Relaxed point defects in SrSnO3 (Pnma)

Each is one defect in a periodic cell, named by the atoms that it adds and removes. Nearby atoms may have rearranged, and its site needn't be the most stable one. Unless it was free, the lattice is the bulk crystal's, which may come from another functional.

Ni in place of one Sn atom (NiO48Sn15Sr16, charge -2, atomic moments summing to 2 μB), loosely relaxed in r2SCAN:
80
Lattice="0 0 11.4427 -5.7296 8.0872 5.7213 -5.7296 -8.0872 5.7213" pbc="T T T"
O -1.284 0.232 1.636
Sn -2.862 -0.001 2.865
O -2.965 2.024 3.273
O -1.633 -0.303 4.503
Sn -5.721 -4.039 5.732
Sr -3.007 -2.04 5.696
Sr -2.676 2.039 5.757
O -5.727 6.025 6.005
O -5.639 -2.018 6.137
O -4.083 -4.3 6.965
O -4.111 0.315 6.958
O -4.115 3.741 6.958
O -6.973 0.302 7.337
O -1.26 0.331 7.312
O -6.989 3.729 7.325
O -6.951 -4.317 7.381
O -2.794 -2.013 8.196
Sr -5.545 -6.163 8.409
Sr -5.873 6.148 8.467
Sn -2.866 -4.045 8.58
Sr -5.894 -2.038 8.647
Sn -2.872 0.016 8.583
Sr -5.591 2.038 8.571
Sn -2.866 4.042 8.58
O -8.645 2.03 8.971
O -2.98 2.044 8.988
O -4.483 -3.751 9.825
O -4.514 -0.265 9.804
O -4.507 4.38 9.803
O -1.621 -0.199 10.146
O -7.389 -3.72 10.242
O -7.34 -0.31 10.197
O -7.34 4.362 10.187
O -5.804 -6.071 10.973
O -5.876 2.024 11.052
Sn -5.728 -4.054 11.441
Sr -8.907 -1.92 11.391
Sr -2.896 -1.942 11.411
Sn -5.73 -0.002 11.441
Ni -0.001 -0.002 11.442
Sn -5.734 4.049 11.442
Sn -5.73 8.085 11.442
Sr -8.567 1.939 11.471
Sr -2.556 1.913 11.493
O -5.586 -2.028 11.831
O -5.656 6.067 11.91
O -4.072 3.716 12.641
O -4.12 -4.364 12.695
O -9.84 0.195 12.738
O -4.121 0.305 12.686
O -6.952 -4.385 13.082
O -6.949 0.262 13.077
O -6.977 3.746 13.06
O -8.479 -2.048 13.895
O -2.816 -2.034 13.912
Sr -5.564 2.032 14.235
Sr -5.87 -2.04 14.312
Sn -8.589 -0.021 14.301
Sn -2.865 4.041 14.302
Sr -5.585 -6.155 14.415
Sr -5.916 6.161 14.474
O -8.666 2.009 14.687
O -4.487 -0.306 15.547
O -4.51 4.314 15.5
O -4.472 -3.733 15.556
O -10.201 -0.336 15.57
O -7.345 -3.747 15.925
O -7.349 -0.319 15.925
O -7.378 4.294 15.917
O -5.823 2.013 16.745
O -5.735 -6.029 16.877
Sr -8.785 -2.04 17.125
Sn -5.731 -0.002 17.163
Sr -8.455 2.033 17.188
Sn -5.737 4.035 17.151
O -9.828 0.3 18.38
O -8.495 -2.028 19.61
Sn -8.6 -0.002 20.017
Sn -8.595 4.041 20.024
O -10.176 -0.237 21.249

Ni in place of one Sn atom (NiO48Sn15Sr16, charge +2), loosely relaxed in r2SCAN:
80
Lattice="0 0 11.4427 -5.7296 8.0872 5.7213 -5.7296 -8.0872 5.7213" pbc="T T T"
O -1.12 0.084 1.597
Sn -2.845 -0.021 2.849
O -2.843 2.01 3.141
O -1.594 -0.249 4.448
Sr -2.937 -1.975 5.686
Sr -2.731 2.072 5.678
Sn -5.729 4.042 5.72
Sn -5.742 -3.857 5.754
Ni -5.607 7.865 5.835
O -5.575 -1.93 6.187
O -5.571 6.064 6.179
O -4.151 -4.37 6.931
O -4.165 0.387 6.951
O -4.139 3.737 6.989
O -6.977 -4.415 7.248
O -7.021 0.322 7.327
O -1.289 0.323 7.316
O -7.004 3.798 7.327
O -2.69 -1.953 8.246
Sr -5.613 -6.142 8.53
Sn -2.921 0.067 8.484
Sr -5.619 2.075 8.543
Sn -8.567 -4.04 8.569
Sn -2.861 -4.025 8.582
Sn -8.599 -0.007 8.623
Sr -5.876 6.072 8.621
Sr -5.869 -1.966 8.697
O -8.713 1.998 9.015
O -2.941 2.03 8.992
O -4.443 -3.725 9.825
O -4.321 -0.307 9.907
O -4.463 4.328 9.857
O -7.3 -3.75 10.147
O -7.268 -0.286 10.166
O -7.371 4.292 10.202
O -1.323 0.128 10.334
O -5.771 -6.058 11.068
O -5.736 2.021 11.082
Sn -5.737 -8.073 11.444
Sn -5.713 -4.035 11.423
Sr -8.727 -2.026 11.426
Sn -5.747 4.056 11.44
Sr -2.977 -2.029 11.472
Sn -5.7 0 11.451
Sr -8.394 2.001 11.508
Sr -2.858 2.084 11.502
O -5.618 -2.018 11.805
O -5.723 6.081 11.801
O -9.913 0.302 12.641
O -4.113 -4.328 12.692
O -4.099 0.262 12.708
O -4.158 3.835 12.734
O -7.001 -4.305 13.02
O -7 0.278 13.033
O -7.01 3.759 13.04
O -8.507 -2.022 13.938
O -2.89 -2.05 13.997
Sr -5.577 -6.029 14.168
Sn -8.596 -4.039 14.298
Sr -5.841 -1.998 14.3
Sn -8.596 -0.011 14.3
Sr -5.578 2.028 14.264
Sr -5.773 6.035 14.318
O -8.691 2.018 14.639
O -4.572 -3.903 15.553
O -10.181 -0.274 15.583
O -4.464 -0.236 15.566
O -4.43 4.26 15.577
O -7.34 -0.313 15.905
O -7.309 4.402 15.895
O -7.343 -3.807 15.951
O -6.284 -6.772 16.475
O -5.879 2.049 16.743
Sr -8.797 -2.001 17.112
Sn -5.757 0.055 17.151
Sr -8.486 1.998 17.182
O -9.911 0.258 18.498
O -8.513 -2.021 19.634
Sn -8.611 4.013 20.04
O -10.175 -0.442 21.447

Ni in place of one Sn atom (NiO48Sn15Sr16, charge +4), loosely relaxed in r2SCAN:
80
Lattice="0 0 11.4427 -5.7296 8.0872 5.7213 -5.7296 -8.0872 5.7213" pbc="T T T"
O -0.499 0.182 1.524
Sn -2.841 -4.001 2.851
Sn -2.974 -0.039 2.971
O -2.744 1.955 3.174
O -1.577 -0.285 4.422
Sr -2.956 -2.052 5.76
Sn -5.729 -0.025 5.767
Sr -2.722 2.062 5.786
O -5.683 6.176 5.812
O -5.643 -2.054 6.133
O -4.139 3.897 6.945
O -4.145 -4.36 6.974
O -4.093 0.247 6.958
O -7.022 -4.338 7.257
O -1.261 0.234 7.327
O -6.956 3.852 7.309
O -6.954 0.248 7.373
O -2.787 -2.025 8.296
Sr -5.781 6.023 8.519
Sn -2.885 -4.071 8.575
Sr -5.847 -2.003 8.639
Sn -8.577 0.012 8.578
Sn -2.861 0.013 8.571
Sr -5.611 2.053 8.556
Sr -5.674 -5.912 8.701
O -8.627 2.041 8.881
O -2.96 2.04 8.867
O -4.486 -3.79 9.839
O -4.429 -0.25 9.873
O -4.45 4.31 9.855
O -7.308 -3.832 10.152
O -7.366 -0.247 10.21
O -7.342 4.294 10.188
O -1.581 -0.2 10.254
O -5.789 2.018 11.085
O -5.777 -6.067 11.19
Ni -0.007 0 11.175
Sr -8.734 -2.063 11.337
Sr -2.983 -2.031 11.355
Sr -2.746 2.048 11.392
Sr -8.478 2.055 11.416
Sn -5.735 4.047 11.443
Sn -5.723 -4.014 11.463
Sn -5.737 0.015 11.458
Sn -5.725 8.061 11.452
O -5.675 -1.987 11.824
O -5.67 6.053 11.848
O -4.107 -4.241 12.705
O -4.062 0.296 12.714
O -4.135 3.745 12.707
O -10.512 0.239 12.803
O -7.007 -4.255 13.038
O -7.14 0.338 12.998
O -7.026 3.763 13.03
O -8.6 -1.963 13.883
O -2.68 -1.957 13.865
Sr -5.584 -6.063 14.206
Sn -8.607 -4.013 14.29
Sr -5.902 -2.09 14.346
Sr -5.62 2.059 14.255
Sn -2.858 4.011 14.279
Sn -8.546 -0.011 14.442
Sr -5.856 6.06 14.379
O -8.761 1.982 14.664
O -4.466 4.196 15.53
O -4.45 -3.779 15.562
O -10.201 -0.296 15.572
O -4.551 -0.329 15.571
O -7.317 -3.789 15.881
O -7.355 4.234 15.896
O -7.331 -0.339 15.986
O -5.798 -6.189 16.68
O -5.802 1.997 16.805
Sn -5.739 4.029 17.121
Sn -5.722 -4.067 17.151
Sr -8.728 -2.078 17.204
Sr -8.476 2.043 17.235
O -9.838 0.235 18.43
O -8.563 -2.03 19.747
O -10.246 -0.218 21.282

Ni in place of one Sn atom (NiO48Sn15Sr16, charge -4, atomic moments summing to 2 μB), relaxed in r2SCAN:
80
Lattice="0 0 11.4427 -5.7296 8.0872 5.7213 -5.7296 -8.0872 5.7213" pbc="T T T"
Ni -0.001 -0.002 0
O -1.253 0.247 1.646
Sn -2.852 -0.003 2.863
O -2.966 2.021 3.29
O -1.648 -0.32 4.52
Sn -5.722 -4.045 5.734
Sr -3.035 -2.033 5.694
Sn -0.001 -0.002 5.72
Sr -2.664 2.033 5.762
O -5.719 6.037 6.027
O -5.635 -2.025 6.154
O -4.063 -4.315 6.942
O -4.106 3.731 6.944
O -4.093 0.326 6.951
O -1.237 0.352 7.335
O -6.969 3.718 7.344
O -6.934 -4.334 7.397
O -6.968 0.317 7.355
O -2.779 -2.011 8.18
Sr -5.526 -6.158 8.409
Sr -5.896 6.138 8.476
Sn -2.865 -4.045 8.581
Sr -5.92 -2.031 8.647
Sn -2.863 0.018 8.587
Sr -5.569 2.029 8.565
Sn -2.865 4.041 8.581
O -8.661 2.029 8.994
O -2.987 2.042 9.017
O -4.5 -3.735 9.803
O -4.518 -0.283 9.79
O -4.518 4.4 9.786
O -7.359 -0.321 10.207
O -1.633 -0.219 10.18
O -7.358 4.377 10.205
O -7.406 -3.705 10.255
O -5.817 -6.077 10.948
O -5.882 2.026 11.034
Sn -5.729 -4.058 11.44
Sr -2.932 -1.952 11.407
Sr -8.92 -1.918 11.383
Sn -5.731 -0.002 11.441
Sn -5.732 4.054 11.443
Sr -8.529 1.945 11.477
Sr -2.539 1.916 11.5
O -5.579 -2.03 11.848
O -5.642 6.073 11.936
O -4.056 3.699 12.628
O -4.102 -4.38 12.678
O -9.829 0.215 12.704
O -4.102 0.317 12.675
O -6.943 -4.405 13.096
O -6.944 0.28 13.092
O -6.96 3.73 13.08
O -8.474 -2.046 13.866
O -2.802 -2.033 13.889
Sr -5.541 2.026 14.236
Sn -2.865 -4.046 14.302
Sr -5.892 -2.033 14.316
Sn -8.597 -0.023 14.295
Sn -2.866 4.041 14.302
Sr -5.566 -6.143 14.408
Sr -5.937 6.154 14.474
O -8.683 2.007 14.703
O -4.492 -3.722 15.54
O -10.223 -0.356 15.548
O -4.494 -0.321 15.528
O -4.527 4.33 15.486
O -7.354 -3.735 15.938
O -7.368 -0.331 15.931
O -7.397 4.312 15.94
O -5.826 2.021 16.728
O -5.741 -6.041 16.857
Sr -8.796 -2.039 17.121
Sn -5.739 4.04 17.15
Sn -5.73 -0.002 17.163
Sr -8.425 2.031 17.189
O -9.813 0.317 18.363
O -8.495 -2.025 19.593
Sn -8.609 -0.001 20.02
O -10.208 -0.252 21.237

Ni in place of one Sn atom (NiO48Sn15Sr16, charge -1, atomic moments summing to 1 μB), relaxed in r2SCAN:
80
Lattice="0 0 11.4427 -5.7296 8.0872 5.7213 -5.7296 -8.0872 5.7213" pbc="T T T"
O -1.29 0.23 1.623
Sn -2.868 0.004 2.871
O -2.967 2.03 3.279
O -1.626 -0.301 4.493
Sn -5.726 -4.075 5.746
Sr -3.008 -2.034 5.695
Sn -0.001 -0.002 5.72
Sr -2.694 2.042 5.769
O -5.728 6.165 5.994
O -5.649 -2.037 6.11
O -4.122 3.825 6.943
O -4.094 -4.323 6.96
O -4.116 0.296 6.97
O -6.974 0.293 7.327
O -1.255 0.318 7.325
O -6.965 3.822 7.319
O -6.955 -4.354 7.363
O -2.784 -2.011 8.206
Sr -5.567 -6.167 8.452
Sr -5.888 6.139 8.5
Sn -2.865 -4.045 8.581
Sr -5.879 -2.029 8.636
Sn -2.859 0.015 8.588
Sr -5.607 2.046 8.554
Sn -2.865 4.042 8.581
O -8.602 2.028 8.943
O -2.999 2.036 8.962
O -4.477 -3.753 9.825
O -4.466 -0.283 9.838
O -4.497 4.376 9.807
O -7.376 -3.724 10.224
O -7.318 -0.313 10.175
O -1.574 -0.194 10.187
O -7.343 4.358 10.185
O -5.809 -6.071 10.995
O -5.859 2.023 11.043
Sn -5.728 -4.051 11.442
Sr -8.857 -1.924 11.395
Sr -2.92 -1.946 11.425
Sn -5.731 -0.002 11.441
Ni -0.001 -0.002 11.442
Sn -5.732 4.047 11.441
Sr -8.541 1.941 11.458
Sr -2.603 1.921 11.488
O -5.601 -2.027 11.839
O -5.651 6.067 11.887
O -4.118 -4.362 12.698
O -9.887 0.19 12.697
O -4.142 0.308 12.707
O -4.086 3.72 12.659
O -6.995 0.279 13.045
O -6.964 -4.38 13.076
O -6.984 3.749 13.057
O -8.463 -2.04 13.921
O -2.859 -2.032 13.94
Sr -5.581 2.024 14.247
Sn -2.866 -4.045 14.302
Sr -5.854 -2.05 14.328
Sn -8.602 -0.019 14.294
Sn -2.866 4.042 14.302
Sr -5.573 -6.144 14.383
Sr -5.895 6.164 14.43
O -8.677 2.008 14.677
O -4.506 4.351 15.52
O -4.495 -3.826 15.564
O -10.205 -0.321 15.558
O -4.487 -0.298 15.556
O -7.339 -3.829 15.94
O -7.346 -0.3 15.913
O -7.366 4.319 15.923
O -5.812 2.033 16.772
O -5.733 -6.169 16.888
Sr -8.766 -2.047 17.115
Sn -5.736 4.07 17.138
Sn -5.73 -0.002 17.163
Sr -8.452 2.031 17.188
O -9.835 0.298 18.389
O -8.494 -2.033 19.604
Sn -8.593 -0.008 20.012
O -10.172 -0.235 21.26

Ni in place of one Sn atom (NiO48Sn15Sr16, charge +1, atomic moments summing to 2.8 μB), loosely relaxed in r2SCAN:
80
Lattice="0 0 11.4427 -5.7296 8.0872 5.7213 -5.7296 -8.0872 5.7213" pbc="T T T"
O -1.23 0.224 1.535
O -2.917 2.025 3.244
O -1.573 -0.292 4.423
Sr -2.978 -2.008 5.685
Sn -5.72 0.006 5.719
Sn -5.713 -4.028 5.757
Sr -2.7 2.061 5.753
O -5.732 6.258 5.966
O -5.628 -2.023 6.112
O -4.111 0.312 6.943
O -4.12 3.906 6.933
O -4.106 -4.37 6.961
O -6.954 -4.349 7.343
O -6.974 0.29 7.328
O -1.268 0.312 7.309
O -6.948 3.868 7.314
O -2.787 -2.011 8.198
Sr -5.57 -6.14 8.495
Sn -2.895 0.015 8.549
Sr -5.88 6.105 8.543
Sn -8.586 -4.038 8.579
Sr -5.872 -2.017 8.64
Sn -8.578 0.004 8.587
Sr -5.621 2.05 8.559
Sn -8.586 4.05 8.579
O -8.585 2.03 8.945
O -2.996 2.038 8.939
O -4.458 -3.752 9.83
O -4.471 -0.272 9.83
O -4.472 4.371 9.818
O -1.58 -0.17 10.144
O -7.354 -3.733 10.205
O -7.337 -0.288 10.194
O -7.328 4.356 10.174
O -5.793 -6.066 11.025
O -5.824 2.03 11.055
Sn -5.718 -4.041 11.436
Sr -8.784 -1.958 11.395
Sr -2.974 -1.957 11.415
Ni -11.45 0.005 11.441
Sn -5.721 0.006 11.441
Sn -5.725 4.053 11.445
Sr -8.469 1.967 11.465
Sr -2.657 1.969 11.487
O -5.619 -2.019 11.825
O -5.65 6.077 11.855
O -4.115 -4.344 12.706
O -9.863 0.182 12.737
O -4.104 0.299 12.687
O -4.089 3.744 12.675
O -6.97 -4.361 13.062
O -6.97 0.284 13.051
O -6.984 3.762 13.051
O -8.447 -2.027 13.943
O -2.857 -2.018 13.936
Sr -5.571 2.027 14.241
Sr -5.562 -6.094 14.337
Sn -8.586 -4.038 14.301
Sr -5.822 -2.039 14.32
Sn -8.548 -0.004 14.331
Sn -2.865 0.008 14.294
Sn -8.586 4.049 14.301
Sr -5.873 6.152 14.384
O -8.655 2.022 14.683
O -4.489 4.361 15.538
O -4.494 -3.855 15.567
O -10.174 -0.3 15.573
O -4.468 -0.28 15.552
O -7.323 -3.895 15.947
O -7.332 -0.301 15.939
O -7.336 4.381 15.919
O -5.813 2.034 16.768
O -5.709 -6.248 16.914
Sr -8.744 -2.052 17.128
Sn -5.73 4.038 17.125
Sn -11.451 0.005 17.162
Sr -8.462 2.021 17.197
O -9.869 0.304 18.458
O -8.526 -2.013 19.637
O -10.213 -0.213 21.346

Ni in place of one Sn atom (NiO48Sn15Sr16, charge +3, atomic moments summing to 0.9 μB), loosely relaxed in r2SCAN:
80
Lattice="0 0 11.4427 -5.7296 8.0872 5.7213 -5.7296 -8.0872 5.7213" pbc="T T T"
O -1.101 0.056 1.606
Sn -2.853 -0.02 2.859
O -2.834 2.009 3.134
O -1.59 -0.243 4.447
Sr -2.934 -1.982 5.68
Sr -2.722 2.077 5.678
Sn -5.739 -3.855 5.756
Ni -5.57 7.849 5.854
O -5.572 -1.93 6.192
O -5.6 6.08 6.177
O -4.156 -4.374 6.938
O -4.173 0.407 6.948
O -4.153 3.779 6.987
O -6.987 -4.419 7.232
O -7.027 0.328 7.318
O -1.291 0.316 7.316
O -7.004 3.81 7.318
O -2.7 -1.953 8.24
Sr -5.627 -6.127 8.549
Sn -2.93 0.063 8.473
Sn -8.564 -4.04 8.565
Sn -2.863 -4.019 8.577
Sn -8.59 -0.004 8.618
Sr -5.627 2.073 8.555
Sr -5.862 -1.966 8.699
Sr -5.888 6.059 8.668
O -8.718 1.998 9.007
O -2.919 2.031 8.976
O -4.43 -3.722 9.837
O -4.319 -0.293 9.906
O -4.454 4.314 9.862
O -7.285 -3.77 10.131
O -7.26 -0.272 10.157
O -7.363 4.281 10.197
O -1.31 0.069 10.336
O -5.764 -6.055 11.086
O -5.727 2.024 11.094
Sn -5.737 -8.072 11.447
Sn -5.71 -4.031 11.421
Sr -8.663 -2.043 11.401
Sn -5.701 0.003 11.45
Sn -5.745 4.056 11.444
Sr -3.006 -2.027 11.472
Sr -8.381 2.022 11.5
Sr -2.873 2.088 11.491
O -5.643 -2.013 11.798
O -5.717 6.081 11.779
O -9.924 0.322 12.623
O -4.121 -4.317 12.7
O -4.096 0.254 12.708
O -4.16 3.839 12.741
O -7.017 -4.284 13.008
O -7.011 0.285 13.028
O -7.007 3.769 13.045
O -8.549 -2.006 13.914
O -2.888 -2.047 14.004
Sr -5.595 -6.018 14.171
Sr -5.576 2.023 14.25
Sn -8.593 -4.029 14.303
Sr -5.835 -2.002 14.299
Sn -8.579 -0.003 14.319
Sr -5.768 6.038 14.299
O -8.697 2.022 14.641
O -4.565 -3.905 15.559
O -10.178 -0.26 15.58
O -4.467 -0.233 15.567
O -4.422 4.266 15.593
O -7.332 -3.8 15.939
O -7.335 -0.332 15.905
O -7.297 4.431 15.894
O -6.298 -6.834 16.483
O -5.894 2.037 16.725
Sr -8.789 -2.004 17.127
Sn -5.739 4.007 17.147
Sn -5.76 0.048 17.152
Sr -8.507 1.992 17.189
O -9.922 0.251 18.513
O -8.519 -2.019 19.651
Sn -8.613 4.013 20.041
O -10.156 -0.466 21.478

Ni in place of one Sn atom (NiO120Sn39Sr40), relaxed in r2SCAN:
200
Lattice="-5.7296 8.0872 -11.4427 -5.7296 -8.0872 -11.4427 -11.4592 8.0872 5.7213" pbc="T T T"
Sr -11.318 1.955 -20.137
O -14.343 2.006 -19.676
O -10.2 -0.306 -18.777
O -15.946 4.307 -18.794
O -11.527 2.018 -17.577
Sr -8.745 -2.017 -17.191
Sn -11.456 0 -17.171
Sn -17.199 4.05 -17.165
Sn -11.459 4.037 -17.177
Sr -20.306 6.138 -17.204
Sr -14.171 2.023 -17.149
O -17.09 6.069 -16.781
O -21.395 8.303 -15.962
O -9.842 0.287 -15.921
O -15.575 3.754 -15.923
O -9.838 3.768 -15.925
O -12.718 0.294 -15.566
O -12.708 3.748 -15.557
O -8.495 -2.029 -14.674
O -19.967 6.065 -14.698
O -14.243 6.066 -14.692
O -8.483 6.081 -14.652
Sn -8.592 -4.052 -14.303
Sr -11.617 -2.024 -14.27
Sn -8.594 -0.001 -14.303
Sr -11.307 2.022 -14.333
Sn -14.322 4.043 -14.306
Sn -8.591 4.044 -14.304
Sr -17.339 6.061 -14.272
Sr -11.601 6.069 -14.272
Sn -20.072 8.072 -14.315
O -14.397 2.021 -13.914
O -8.674 2.021 -13.917
O -10.211 -3.749 -13.066
O -10.21 -0.292 -13.06
O -15.937 4.331 -13.055
O -10.21 4.328 -13.068
O -15.935 7.794 -13.054
O -10.164 7.794 -13.03
O -7.33 -3.82 -12.676
O -13.072 -0.292 -12.689
O -7.345 -0.289 -12.686
O -18.808 4.329 -12.682
O -13.066 4.334 -12.692
O -7.356 4.319 -12.684
O -18.801 7.807 -12.702
O -13.057 7.79 -12.698
O -17.264 2.016 -11.841
O -11.535 2.022 -11.822
O -17.267 10.111 -11.825
Sr -8.739 -2.038 -11.483
Sn -5.739 4.063 -11.46
Sr -14.476 6.061 -11.474
Sr -8.655 6.118 -11.467
Sn -11.458 -0.003 -11.44
Sn -5.729 0 -11.443
Sr -14.173 2.019 -11.403
Sr -8.441 2.025 -11.413
Sn -17.188 4.033 -11.434
Sn -11.446 4.051 -11.444
Sn -17.19 8.087 -11.442
Sn -11.451 8.084 -11.439
Sr -19.906 10.107 -11.425
Sr -14.169 10.11 -11.41
O -11.374 -2.026 -11.051
O -5.655 -2.029 -11.071
O -17.116 6.062 -11.055
O -11.364 6.068 -11.052
O -5.709 6.162 -11.146
O -9.822 -4.356 -10.215
O -15.599 0.294 -10.156
O -9.842 0.289 -10.198
O -9.839 3.747 -10.194
O -15.567 3.757 -10.199
O -15.57 8.376 -10.199
O -9.84 8.384 -10.192
O -15.562 11.839 -10.198
O -6.933 8.314 -9.922
O -6.959 -4.324 -9.818
O -12.722 0.272 -9.827
O -6.976 0.287 -9.827
O -18.431 3.734 -9.816
O -12.704 3.763 -9.828
O -6.969 3.805 -9.833
O -18.44 8.373 -9.829
O -12.705 8.37 -9.824
O -18.442 11.833 -9.826
O -8.518 -2.025 -8.975
O -14.266 6.063 -8.959
O -8.532 6.064 -8.966
Sn -8.59 -4.046 -8.593
Sr -5.88 -2.023 -8.553
Sn -14.337 0.013 -8.561
Sn -8.594 -0.003 -8.584
Sr -11.309 2.021 -8.618
Sr -5.587 2.037 -8.62
Sn -14.324 4.039 -8.584
Sn -8.594 4.047 -8.58
Sr -5.858 6.115 -8.65
Sn -14.324 8.09 -8.58
Sn -8.58 8.074 -8.603
Sr -17.038 10.109 -8.611
Sr -11.294 10.105 -8.622
Sn -14.328 12.133 -8.571
Sr -11.623 -2.018 -8.543
Sr -17.061 1.971 -8.514
Sr -17.331 6.05 -8.544
Sr -11.609 6.066 -8.547
O -14.386 2.023 -8.199
O -8.652 2.023 -8.206
O -14.4 10.112 -8.189
O -4.476 -3.746 -7.339
O -10.213 -0.283 -7.34
O -4.478 -0.286 -7.336
O -15.949 4.282 -7.331
O -10.214 4.324 -7.336
O -4.487 4.352 -7.348
O -15.942 7.8 -7.338
O -10.196 7.815 -7.338
O -15.958 12.412 -7.346
O -15.984 -0.227 -7.243
O -7.356 -3.752 -6.966
O -13.078 -0.297 -6.972
O -7.348 -0.289 -6.966
O -13.079 4.339 -6.97
O -7.351 4.331 -6.966
O -13.076 7.798 -6.966
O -7.318 7.792 -7.009
O -13.096 12.443 -6.949
O -11.553 2.019 -6.113
O -5.802 2.025 -6.11
O -17.262 10.116 -6.094
O -11.544 10.113 -6.114
O -17.21 1.926 -6.018
Sr -8.749 -2.023 -5.755
Sr -14.477 6.062 -5.751
Sr -8.745 6.068 -5.761
Sr -3.012 -2.02 -5.739
Sn -11.466 0.002 -5.726
Sn -5.728 0 -5.722
Sr -14.262 1.969 -5.697
Sr -8.442 2.026 -5.69
Sn -17.179 4.024 -5.705
Sn -11.472 4.036 -5.721
Sn -5.73 4.054 -5.731
Sn -11.46 8.09 -5.725
Sr -14.178 10.125 -5.682
O -5.651 -2.024 -5.339
O -11.382 6.065 -5.342
O -5.654 6.07 -5.324
O -9.861 0.297 -4.466
O -4.116 0.28 -4.462
O -15.562 3.768 -4.48
O -9.851 3.753 -4.472
O -4.109 3.758 -4.483
O -15.573 8.376 -4.478
O -9.846 8.379 -4.476
O -15.588 11.907 -4.488
O -12.754 0.293 -4.135
O -6.983 0.292 -4.11
O -12.708 3.758 -4.097
O -6.98 3.756 -4.109
O -12.707 8.379 -4.105
O -12.707 11.835 -4.098
O -8.521 6.066 -3.251
O -14.243 6.066 -3.248
Sn -8.594 0 -2.861
Sr -11.317 2.017 -2.892
Sr -5.579 2.026 -2.892
Sn -14.327 4.043 -2.861
Sn -8.596 4.044 -2.859
Sn -14.324 8.087 -2.861
Sn -8.594 8.087 -2.861
Sr -11.3 10.111 -2.895
Sn -14.326 12.139 -2.862
Sn -2.846 0.014 -2.849
Sr -11.61 6.065 -2.832
O -14.435 2.006 -2.513
O -8.675 2.021 -2.473
O -2.951 2.022 -2.466
O -14.423 10.116 -2.49
O -10.21 4.339 -1.607
O -10.2 7.793 -1.599
O -1.523 -0.216 -1.203
O -13.08 4.318 -1.24
O -7.343 4.332 -1.241
O -13.076 7.8 -1.243
O -5.827 2.017 -0.384
Ni 0 0 0
Sr -2.612 1.949 0.04
Sn -11.459 4.05 0.013
Sn -5.718 4.037 0.001
Sr -8.747 6.064 -0.016
Sn -11.462 8.087 0.007
Sr -14.173 10.104 0.027
O -11.39 6.069 0.412
O -6.972 3.78 1.63
O -12.717 8.393 1.612
O -8.574 6.081 2.511
Sr -11.601 6.132 2.972

N in place of one O atom (NO47Sn16Sr16, charge +1, atomic moments summing to 1.4 μB), loosely relaxed in r2SCAN:
80
Lattice="0 0 11.4427 -5.7296 8.0872 5.7213 -5.7296 -8.0872 5.7213" pbc="T T T"
O -1.266 0.266 1.598
Sn -2.863 -4.041 2.868
O -2.903 2.021 3.235
O -1.604 -0.274 4.463
Sr -3.021 -1.999 5.649
Sr -2.703 2.021 5.752
O -5.648 -2.021 6.112
O -5.647 6.064 6.112
O -4.12 -4.358 6.999
O -4.121 0.311 6.965
O -4.121 3.731 6.964
O -6.995 -4.312 7.319
O -6.989 0.292 7.329
O -1.252 0.311 7.328
O -6.989 3.751 7.328
O -2.776 -1.965 8.144
Sr -5.713 -6.066 8.543
Sn -2.864 -3.909 8.563
Sr -5.897 -2.02 8.619
Sn -8.593 -0.004 8.589
Sn -2.867 0.028 8.58
Sr -5.58 2.021 8.554
Sn -2.867 4.015 8.58
Sr -5.898 6.061 8.619
O -8.667 2.021 8.946
O -2.953 2.021 8.994
O -4.471 -3.793 9.823
O -4.477 -0.299 9.829
O -4.477 4.341 9.829
O -7.333 -3.771 10.184
O -7.343 -0.288 10.198
O -1.608 -0.292 10.183
O -7.343 4.33 10.198
O -5.769 -6.066 11.043
O -5.816 2.021 11.065
Sn -5.729 -8.085 11.448
Sn -5.729 -4.047 11.448
Sr -8.75 -2.045 11.371
Sr -3.011 -2.006 11.435
Sn -5.729 -0.002 11.44
Sn -0.003 -0.004 11.442
Sr -8.452 2.02 11.431
Sn -5.729 4.044 11.439
Sr -2.713 2.021 11.479
O -5.651 -2.025 11.825
O -5.652 6.067 11.826
O -4.122 -4.322 12.704
O -9.849 0.311 12.719
O -4.118 0.286 12.691
O -4.118 3.756 12.69
O -6.981 -4.356 13.049
O -6.986 0.298 13.07
O -6.987 3.744 13.069
O -8.504 -2.08 13.866
O -2.799 -2.023 13.933
Sr -5.502 2.021 14.248
Sr -5.58 -6.067 14.283
Sr -5.853 -2.048 14.332
Sn -8.595 -0.136 14.284
Sn -2.87 -0.005 14.303
Sn -2.87 4.047 14.302
Sr -5.853 6.09 14.332
N -8.588 2.021 14.551
O -10.203 -0.254 15.543
O -4.486 -0.279 15.549
O -4.484 4.321 15.549
O -4.468 -3.765 15.57
O -7.338 -3.753 15.905
O -7.364 -0.281 15.919
O -7.361 4.327 15.917
O -5.853 2.022 16.746
O -5.801 -6.066 16.796
Sn -5.733 -4.042 17.163
Sr -8.741 -2.04 17.156
Sn -5.731 0.004 17.164
Sn -5.731 4.039 17.164
Sr -8.442 2.021 17.311
O -9.851 0.276 18.425
O -8.527 -2.022 19.654
O -10.198 -0.281 21.291
